Relaxed surfaces of HgCd2F6 (I4/mmm)

Miller indices refer to the conventional cell with roughly a = 3.8 Å, c = 16.3 Å. A slab's termination, or an adsorbate's site, needn't be the most stable one. Unless it was free, the lattice is the bulk crystal's, which may come from another functional.

A (103) slab (8 Cd, 24 F and 4 Hg atoms), relaxed in r2SCAN+rVV10:
36
Lattice="3.8256 0 0 -1.9128 9.9674 0 0 0 25.3952" pbc="T T F"
F 0 2.206 7.187
F 1.913 5.661 7.217
F 0 8.875 7.248
Hg 1.913 3.379 7.927
Cd 0 0.01 8.022
Cd 0 6.706 8.033
F 1.913 1.115 8.739
F 0 4.508 8.772
F 1.913 7.794 8.822
F 0 0.011 10.331
F 1.913 3.428 10.365
F 0 6.671 10.356
Hg 1.913 1.172 11.128
Cd 0 4.496 11.137
Cd 1.913 7.774 11.133
F 0 2.317 11.943
F 1.913 5.59 11.923
F 0 8.865 11.878
F 1.913 1.215 13.517
F 0 4.491 13.472
F 1.913 7.763 13.452
Cd 0 2.306 14.263
Cd 1.913 5.584 14.258
Hg 0 8.908 14.267
F 1.913 3.409 15.039
F 0 6.652 15.03
F 0 0.101 15.065
F 0 2.286 16.573
F 1.913 5.573 16.623
F 0 8.965 16.656
Cd 0 0.103 17.373
Cd 1.913 3.374 17.362
Hg 0 6.701 17.468
F 1.913 1.205 18.147
F 0 4.419 18.178
F 1.913 7.875 18.208

A (101) slab (6 Cd, 18 F and 3 Hg atoms), relaxed in r2SCAN+rVV10 with the first 9 atoms held:
27
Lattice="3.8256 0 0 -1.9128 8.3713 0 0 0 24.9457" pbc="T T F"
F 0 5.244 10.914
Hg 1.913 6.623 11.238
F 0 8.002 11.562
F 1.913 2.219 12.169
Cd 0 3.516 12.474
F 1.913 4.807 12.777
F 1.913 7.565 13.424
Cd 1.913 0.485 13.727
F 0 1.782 14.031
F 0.002 5.93 7.177
Hg 1.912 7.314 7.568
F 1.911 0.179 7.702
F 1.913 3.084 8.43
Cd 0 4.309 8.787
F 1.913 5.604 9.112
F -0.001 0.075 9.666
Cd 1.913 1.345 9.92
F 0 2.618 10.314
F 0 4.41 14.659
Hg 1.913 5.736 15.088
F 0 7.11 15.293
F 1.913 1.397 15.817
Cd 0 2.711 16.172
F 1.913 3.902 16.587
F 1.913 6.925 17.288
Cd 0 8.143 17.313
F 0 1.099 17.749

A (103) slab (12 Cd, 36 F and 6 Hg atoms), relaxed in r2SCAN+rVV10 with the first 18 atoms held:
54
Lattice="3.8256 0 0 -1.9128 9.9674 0 0 0 31.6511" pbc="T T F"
F 1.913 7.764 13.446
F 1.913 1.215 13.513
F 0 4.49 13.48
Cd 1.913 5.579 14.246
Cd 0 2.299 14.277
Hg 0 8.923 14.262
F 1.913 3.388 15.044
F 0 6.663 15.01
F 0 0.114 15.077
F 0 2.287 16.608
F 1.913 5.562 16.574
F 0 8.98 16.641
Cd 0 0.097 17.405
Cd 1.913 3.376 17.374
Hg 0 6.72 17.39
F 0 4.461 18.138
F 1.913 1.186 18.172
F 1.913 7.879 18.205
F 0 2.205 7.186
F 1.913 5.661 7.218
F 0 8.877 7.249
Hg 1.913 3.379 7.928
Cd 0 0.011 8.022
Cd 0 6.707 8.033
F 1.913 1.117 8.74
F 0 4.508 8.773
F 1.913 7.795 8.82
F 0 0.012 10.331
F 1.913 3.43 10.364
F 0 6.67 10.356
Hg 1.913 1.175 11.129
Cd 0 4.494 11.137
Cd 1.913 7.775 11.132
F 0 2.319 11.947
F 1.913 5.587 11.92
F 0 8.866 11.877
F 0 0.089 19.731
F 1.913 3.356 19.704
F 0 6.776 19.774
Cd 1.913 1.182 20.515
Hg 0 4.501 20.522
Cd 1.913 7.868 20.519
F 0 2.245 21.288
F 1.913 5.663 21.32
F 0 8.972 21.295
F 1.913 7.848 22.831
F 1.913 1.167 22.878
F 0 4.559 22.911
Cd 1.913 5.664 23.629
Cd 0 8.936 23.618
Hg 0 2.296 23.723
F 0 0.014 24.434
F 0 6.766 24.402
F 1.913 3.47 24.465
